Relaxed point defects in PCu3Se4 (Pmn21)

Each is one defect in a periodic cell, named by the atoms that it adds and removes. Nearby atoms may have rearranged, and its site needn't be the most stable one. Unless it was free, the lattice is the bulk crystal's, which may come from another functional.

Cu in place of one Se atom (Cu25P8Se31, charge -3), relaxed in r2SCAN:
64
Lattice="7.6761 6.6671 -6.3768 7.6761 -6.6671 -6.3768 -7.6761 6.6671 -6.3768" pbc="T T T"
Se 7.679 5.403 -16.883
Cu 5.743 4.482 -15.861
Cu 9.614 4.481 -15.856
Se 3.804 7.747 -13.666
Se 3.756 1.381 -13.565
Se 11.599 1.384 -13.566
Se 1.802 4.481 -13.626
Se 7.674 0.861 -13.51
Se 5.862 4.356 -13.476
Se 9.491 4.356 -13.472
Se 2.098 11.133 -13.518
Cu 3.84 5.516 -12.879
Cu 1.932 8.88 -12.756
Cu 1.681 2.278 -12.69
P 7.677 5.506 -12.701
Cu 5.801 2.037 -12.613
Cu 9.551 2.031 -12.618
P 0 5.512 -12.631
Cu -0.011 4.11 -10.9
Se 7.677 -1.227 -10.554
Se 3.761 5.723 -10.464
Se 7.677 5.399 -10.42
Se -2.002 8.892 -10.353
Se 2.005 8.893 -10.355
Se 3.843 -0.956 -10.295
Se 11.509 -0.958 -10.295
Se -1.655 2.383 -10.328
Se 1.637 2.392 -10.335
Se 5.808 2.184 -10.245
Se 9.549 2.186 -10.25
Cu 5.769 -2.212 -9.613
Cu 9.581 -2.216 -9.611
P 3.877 1.181 -9.563
P 11.475 1.177 -9.562
Cu -0.001 0.842 -9.471
Cu 7.68 0.919 -9.487
Cu 5.616 4.501 -9.534
Cu 9.739 4.501 -9.536
P -3.848 7.808 -9.512
P 3.851 7.805 -9.512
Cu -2.18 4.445 -9.375
Cu 2.164 4.45 -9.38
Cu 0.003 8.093 -9.402
Se 5.877 -2.19 -7.252
Se 3.877 1.079 -7.29
Se 0.002 0.97 -7.116
Se 7.676 0.987 -7.095
Se 2.189 4.455 -7.052
Se 5.576 4.468 -7.139
Se -2.189 4.456 -7.048
Cu 3.839 -1.152 -6.507
P 0.001 5.301 -6.508
P 7.677 5.366 -6.477
Cu -1.966 2.167 -6.378
Cu 1.972 2.165 -6.38
Cu 5.747 2.215 -6.377
Cu 5.998 -4.387 -6.306
Cu -3.895 5.907 -6.262
Cu 3.89 5.909 -6.262
Se 3.913 -0.94 -4.091
Se -1.988 2.177 -3.978
Se 1.988 2.175 -3.98
Cu 0 0.963 -3.23
Se -0.001 0.851 -0.849

Cu in place of one P atom (Cu25P7Se32, charge -4, atomic moments summing to 1.7 μB), loosely relaxed in r2SCAN:
64
Lattice="7.6761 6.6671 -6.3768 7.6761 -6.6671 -6.3768 -7.6761 6.6671 -6.3768" pbc="T T T"
Se 7.679 5.493 -16.903
Cu 5.776 4.467 -15.924
Cu 9.581 4.469 -15.919
P 3.862 7.796 -15.912
Se 3.839 1.309 -13.635
Se 11.515 1.31 -13.635
Se 3.819 7.768 -13.645
Se 7.677 0.883 -13.51
Se 1.866 4.406 -13.499
Se 5.862 4.401 -13.522
Se 9.495 4.403 -13.518
Se 2.162 11.193 -13.532
Cu 3.844 5.499 -12.889
Cu 1.908 8.947 -12.791
Cu 5.831 2.117 -12.685
Cu 9.522 2.116 -12.686
Cu 1.842 2.19 -12.69
P 7.677 5.529 -12.729
Cu 0 5.63 -12.654
Se 3.786 5.734 -10.456
Se 7.681 -1.165 -10.44
Se 7.681 5.411 -10.427
Se -1.967 8.878 -10.373
Se 1.973 8.882 -10.375
Se 3.858 -0.968 -10.301
Se 11.5 -0.968 -10.302
Se 5.656 2.226 -10.32
Se 9.7 2.225 -10.323
Se -1.978 2.264 -10.294
Se 1.981 2.264 -10.296
Se 0.002 5.381 -10.324
Cu 0.001 1.037 -9.584
Cu 0.004 7.609 -9.571
P 3.832 7.804 -9.574
Cu 5.786 -2.229 -9.461
Cu 9.574 -2.228 -9.458
P 3.819 1.13 -9.537
Cu 7.679 1.076 -9.514
Cu 5.632 4.526 -9.524
Cu 9.732 4.522 -9.526
Cu -1.963 4.514 -9.415
Cu 1.963 4.512 -9.413
Se 3.86 1.103 -7.269
Se 0.001 0.992 -7.17
Se 7.677 1.132 -7.176
Se 5.519 4.525 -7.155
Se 7.677 -5.746 -7.127
Se 5.814 -2.264 -7.124
Se -2.082 4.446 -7.055
Se 2.085 4.45 -7.052
Cu 3.838 -1.166 -6.515
P 7.679 5.37 -6.492
Cu -1.939 2.168 -6.361
Cu 1.941 2.168 -6.363
Cu 5.771 2.281 -6.412
P 0.003 5.376 -6.377
Cu 5.837 -4.478 -6.31
Cu -3.796 5.869 -6.268
Cu 3.803 5.87 -6.268
Se 3.895 -0.929 -4.081
Se -1.974 2.198 -3.97
Se 1.976 2.201 -3.971
P 3.848 1.139 -3.197
Cu 0.003 0.969 -3.144

Cu in place of one P atom (Cu25P7Se32, charge -3, atomic moments summing to 0.9 μB), relaxed in r2SCAN:
64
Lattice="7.6761 6.6671 -6.3768 7.6761 -6.6671 -6.3768 -7.6761 6.6671 -6.3768" pbc="T T T"
Se 7.682 5.5 -16.865
Cu 5.759 4.481 -15.911
Cu 9.601 4.479 -15.908
P 3.868 7.811 -15.926
Se 3.862 1.192 -13.654
Se 11.486 1.19 -13.654
Se 3.815 7.8 -13.65
Se 7.676 0.917 -13.518
Se 1.864 4.406 -13.504
Se 5.828 4.42 -13.517
Se 9.535 4.422 -13.515
Se 1.98 11.175 -13.546
Cu 3.808 5.532 -12.835
Cu 1.879 8.931 -12.771
Cu 5.807 2.148 -12.713
Cu 9.545 2.15 -12.712
Cu 1.913 2.197 -12.73
P 7.682 5.507 -12.741
Cu 0 5.619 -12.688
Se 7.68 5.429 -10.456
Se 7.688 -1.147 -10.388
Se 0.001 5.41 -10.371
Se 3.775 5.728 -10.4
Se -1.972 8.891 -10.359
Se 1.978 8.891 -10.359
Se 3.861 -0.964 -10.318
Se 11.505 -0.96 -10.325
Se 5.652 2.231 -10.34
Se 9.704 2.228 -10.34
Se -1.977 2.271 -10.322
Se 1.976 2.267 -10.321
Cu -0.005 1.05 -9.587
P 3.813 1.144 -9.553
Cu 0.001 7.621 -9.595
P 3.834 7.814 -9.571
Cu 5.779 -2.218 -9.458
Cu 9.604 -2.212 -9.452
Cu 7.676 1.102 -9.507
Cu 5.659 4.513 -9.54
Cu 9.705 4.504 -9.539
Cu -1.92 4.503 -9.413
Cu 1.917 4.494 -9.415
Se 3.859 1.142 -7.277
Se -0.001 0.95 -7.173
Se 7.675 1.103 -7.175
Se 5.698 4.506 -7.175
Se 7.676 -5.673 -7.12
Se 5.815 -2.263 -7.131
Se -1.921 4.426 -7.046
Se 1.918 4.428 -7.044
Cu 3.881 -1.121 -6.461
Cu 5.759 -4.471 -6.355
Cu 5.794 2.267 -6.396
P 7.681 5.497 -6.422
Cu -1.92 2.15 -6.343
Cu 1.917 2.152 -6.342
P 0.003 5.479 -6.3
Cu -3.818 5.709 -6.304
Cu 3.827 5.702 -6.312
Se 3.904 -0.937 -4.025
Se -1.973 2.2 -3.961
Se 1.976 2.204 -3.959
P 3.846 1.15 -3.195
Cu 0.001 0.968 -3.14

Cu in place of one P atom (Cu25P7Se32, charge -5, atomic moments summing to 0.8 μB), loosely relaxed in r2SCAN:
64
Lattice="7.6761 6.6671 -6.3768 7.6761 -6.6671 -6.3768 -7.6761 6.6671 -6.3768" pbc="T T T"
Se 7.68 5.489 -16.909
Cu 5.768 4.477 -15.922
Cu 9.591 4.476 -15.922
P 3.863 7.784 -15.905
Se 3.836 1.373 -13.645
Se 11.521 1.37 -13.644
Se 3.815 7.75 -13.638
Se 7.678 0.869 -13.511
Se 1.838 4.386 -13.496
Se 5.873 4.392 -13.518
Se 9.484 4.391 -13.518
Se 2.218 11.197 -13.527
Cu 3.836 5.466 -12.899
Cu 1.928 8.957 -12.759
Cu 5.842 2.099 -12.668
Cu 9.515 2.098 -12.67
Cu 1.807 2.17 -12.687
P 7.679 5.549 -12.728
Cu 0.002 5.685 -12.702
Se 3.779 5.712 -10.475
Se 7.68 -1.169 -10.441
Se 7.68 5.374 -10.391
Se -1.967 8.884 -10.359
Se 1.971 8.885 -10.364
Se 3.869 -0.973 -10.312
Se 11.487 -0.975 -10.309
Se 5.653 2.221 -10.309
Se 9.704 2.222 -10.311
Se -1.98 2.27 -10.294
Se 1.984 2.269 -10.297
Se 0.004 5.38 -10.347
Cu 0.001 1.046 -9.603
Cu 0.002 7.603 -9.575
P -3.824 7.785 -9.574
P 3.826 7.783 -9.574
Cu 5.791 -2.239 -9.459
Cu 9.565 -2.239 -9.453
P 3.818 1.118 -9.527
Cu 7.678 1.09 -9.508
Cu 5.62 4.54 -9.517
Cu 9.741 4.538 -9.515
Cu -1.957 4.532 -9.409
Cu 1.961 4.527 -9.408
Se 3.864 1.081 -7.259
Se 0.001 1.028 -7.198
Se 7.676 1.205 -7.166
Se 5.465 4.529 -7.153
Se 7.675 -5.798 -7.129
Se 5.845 -2.281 -7.125
Se -2.114 4.468 -7.051
Se 2.118 4.47 -7.048
Cu 3.845 -1.205 -6.524
P 7.679 5.31 -6.508
Cu -1.944 2.174 -6.366
Cu 1.946 2.173 -6.366
Cu 5.747 2.291 -6.378
P 0.004 5.355 -6.386
Cu 5.87 -4.494 -6.306
Cu -3.799 5.945 -6.277
Cu 3.807 5.941 -6.274
Se 3.902 -0.953 -4.1
Se -1.976 2.18 -3.974
Se 1.978 2.183 -3.974
Cu 0.002 0.942 -3.157
